Relaxed structures: ScHf4N5

One point defect at a time was put into ScHf4N5: N vacancy (site 2 of 3); N vacancy (site 3 of 3); Hf vacancy (site 1 of 2). The perfect cell has 30 atoms. Its lattice was held, and the atoms relaxed.

ScHf4N5 (R-3m), relaxed in r2SCAN:
{"group": "R-3m", "cell": {"a": 3.196, "c": 39.128}, "sites": [["Hf", "6c", 0, 0, 0.2002], ["Hf", "6c", 0, 0, 0.3998], ["N", "3b", 0, 0, 0.5], ["N", "6c", 0, 0, 0.0997], ["N", "6c", 0, 0, 0.2995], ["Sc", "3a", 0, 0, 0]]}

ScHf4N5 (R-3m), relaxed in PBEsol:
{"group": "R-3m", "cell": {"a": 3.179, "c": 38.901}, "sites": [["Hf", "6c", 0, 0, 0.2002], ["Hf", "6c", 0, 0, 0.3997], ["N", "3b", 0, 0, 0.5], ["N", "6c", 0, 0, 0.0997], ["N", "6c", 0, 0, 0.2997], ["Sc", "3a", 0, 0, 0]]}

A neutral N vacancy (site 2 of 3) in ScHf4N5 (R-3m), 30-atom cell, relaxed in r2SCAN:
29
Lattice="0 5.5359 0 4.7943 2.768 0 -1.5981 -0.9227 -13.0428" pbc="T T T"
Sc 1.599 4.614 -13.01
N -0.004 0.003 -11.731
N 1.599 2.763 -11.731
N 3.204 5.54 -11.732
Hf 1.6 0.98 -10.453
Hf -0.046 3.664 -10.451
Hf 3.246 3.663 -10.453
N 0 1.846 -9.137
N 3.197 7.38 -9.137
Hf -0.03 0.016 -7.83
Hf 1.597 2.734 -7.83
Hf 3.222 5.551 -7.833
N 1.598 0.926 -6.508
N -0.006 3.687 -6.507
N 3.198 3.689 -6.508
Hf -0.001 1.844 -5.219
Hf 3.195 1.845 -5.219
Hf 1.597 4.613 -5.23
N 1.597 2.779 -3.9
N 0.009 5.53 -3.9
N 3.188 5.531 -3.901
Hf 1.598 0.925 -2.592
Hf -0.003 3.689 -2.592
Hf 3.198 3.69 -2.592
N -0.005 1.849 -1.327
N 1.603 4.616 -1.331
N 3.197 7.375 -1.327
Sc 0.001 0 0.001
Sc 1.599 2.769 0.001

A neutral N vacancy (site 2 of 3) in ScHf4N5 (R-3m), 30-atom cell, relaxed in PBEsol:
29
Lattice="0 5.5053 0 4.7678 2.7527 0 -1.5893 -0.9176 -12.967" pbc="T T T"
Sc 1.59 4.588 -12.936
N -0.001 0.001 -11.663
N 1.589 2.751 -11.663
N 3.183 5.508 -11.663
Hf 1.59 0.983 -10.401
Hf -0.054 3.639 -10.4
Hf 3.236 3.638 -10.401
N 0 1.836 -9.085
N 3.179 7.34 -9.085
Hf -0.042 0.023 -7.777
Hf 1.588 2.704 -7.777
Hf 3.218 5.528 -7.779
N -0.001 3.669 -6.479
N 3.177 3.671 -6.479
N 1.589 6.421 -6.479
Hf -0.001 1.835 -5.183
Hf 3.178 1.835 -5.183
Hf 1.589 4.587 -5.2
N 1.589 2.763 -3.876
N 0.009 5.499 -3.876
N 3.17 5.5 -3.878
Hf 1.59 0.919 -2.574
Hf -0.003 3.669 -2.574
Hf 3.18 3.67 -2.574
N -0.005 1.838 -1.311
N 1.594 4.59 -1.313
N 3.179 7.335 -1.311
Sc 1.59 2.754 -0.005
Sc 0.001 5.505 -0.005

A neutral N vacancy (site 3 of 3) in ScHf4N5 (R-3m), 30-atom cell, relaxed in r2SCAN:
29
Lattice="0 5.5359 0 4.7943 2.768 0 -1.5981 -0.9227 -13.0428" pbc="T T T"
Sc -0.001 1.758 -13.019
Sc 3.12 1.889 -13.019
Sc 1.671 4.655 -13.022
N 1.59 2.773 -11.722
N 0 5.526 -11.722
N 3.202 5.539 -11.721
Hf 0 3.691 -10.478
Hf 3.195 3.691 -10.434
Hf 1.598 6.458 -10.434
N 0 1.855 -9.138
N 1.589 4.608 -9.133
N 3.204 7.377 -9.138
Hf 1.596 2.768 -7.835
Hf -0.001 5.534 -7.835
Hf 3.198 5.537 -7.836
N 0.008 3.695 -6.522
N 3.188 3.695 -6.525
N 1.598 6.449 -6.525
Hf 0.001 1.846 -5.211
Hf 3.197 1.846 -5.211
Hf 1.599 4.614 -5.191
N -0.005 0.003 -3.918
N 1.598 2.762 -3.918
N 3.206 5.541 -3.919
Hf 1.599 0.977 -2.615
Hf -0.043 3.666 -2.611
Hf 3.243 3.665 -2.615
N -0.001 1.846 -1.312
N 3.197 7.38 -1.312

A neutral N vacancy (site 3 of 3) in ScHf4N5 (R-3m), 30-atom cell, relaxed in PBEsol:
29
Lattice="0 5.5053 0 4.7678 2.7527 0 -1.5893 -0.9176 -12.967" pbc="T T T"
Sc 0 1.747 -12.938
Sc 3.102 1.879 -12.938
Sc 1.664 4.631 -12.941
N 1.582 2.757 -11.664
N 0 5.497 -11.664
N 3.184 5.509 -11.664
Hf 0.001 3.671 -10.419
Hf 3.178 3.67 -10.377
Hf 1.589 6.422 -10.377
N 0 1.843 -9.085
N 1.582 4.583 -9.081
N 3.185 7.337 -9.085
Hf 1.587 2.753 -7.789
Hf -0.001 5.503 -7.789
Hf 3.18 5.506 -7.79
N 0.008 3.675 -6.485
N 3.171 3.674 -6.487
N 1.589 6.414 -6.487
Hf 0.001 1.836 -5.184
Hf 3.179 1.836 -5.184
Hf 1.59 4.588 -5.159
N -0.004 0.001 -3.886
N 1.589 2.749 -3.886
N 3.185 5.509 -3.887
Hf 1.59 0.979 -2.602
Hf -0.051 3.641 -2.598
Hf 3.232 3.64 -2.602
N -0.001 1.836 -1.299
N 3.179 7.339 -1.299

A neutral Hf vacancy (site 1 of 2) in ScHf4N5 (R-3m), 30-atom cell, relaxed in r2SCAN:
29
Lattice="0 5.5359 0 4.7943 2.768 0 -1.5981 -0.9227 -13.0428" pbc="T T T"
N 1.598 2.769 -11.714
N 0 5.535 -11.714
N 3.197 5.536 -11.715
Hf 0.022 3.703 -10.432
Hf 3.175 3.703 -10.435
Hf 1.598 6.434 -10.435
N 1.599 4.614 -9.152
N 0 1.846 -9.119
N 3.196 1.845 -9.119
Hf 1.598 2.841 -7.782
Hf 0.064 5.499 -7.782
Hf 3.133 5.499 -7.783
N 1.598 1.002 -6.557
N -0.069 3.651 -6.557
N 3.265 3.651 -6.557
Hf 0 1.845 -5.222
Hf 3.196 1.845 -5.222
N -0.07 0.04 -3.87
N 1.598 2.688 -3.87
N 3.266 5.576 -3.872
Hf 0.037 3.712 -2.635
Hf 3.159 3.71 -2.635
Hf 1.596 6.417 -2.635
N -0.001 1.846 -1.347
N 1.599 4.614 -1.316
N 3.196 7.38 -1.347
Sc 1.598 2.766 -0.005
Sc 4.793 2.769 -0.005
Sc 3.198 5.537 -0.028

A neutral Hf vacancy (site 1 of 2) in ScHf4N5 (R-3m), 30-atom cell, relaxed in PBEsol:
29
Lattice="0 5.5053 0 4.7678 2.7527 0 -1.5893 -0.9176 -12.967" pbc="T T T"
N 1.588 2.753 -11.653
N 0 5.504 -11.653
N 3.18 5.506 -11.654
Hf 0.018 3.681 -10.375
Hf 3.161 3.681 -10.378
Hf 1.589 6.402 -10.378
N 0 1.835 -9.065
N 3.179 1.835 -9.065
N 1.59 4.588 -9.096
Hf 1.589 2.819 -7.739
Hf 0.058 5.472 -7.739
Hf 3.121 5.472 -7.739
N 1.589 0.985 -6.516
N -0.059 3.636 -6.515
N 3.237 3.637 -6.516
Hf 0 1.835 -5.187
Hf 3.178 1.835 -5.187
N -0.06 0.034 -3.853
N 1.589 2.684 -3.853
N 3.238 5.54 -3.854
Hf 0.036 3.691 -2.617
Hf 3.142 3.689 -2.617
Hf 1.587 6.382 -2.617
N -0.001 1.836 -1.332
N 1.59 4.588 -1.3
N 3.178 7.339 -1.332
Sc 1.59 2.751 -0.007
Sc 4.766 2.754 -0.007
Sc 3.18 5.506 -0.027
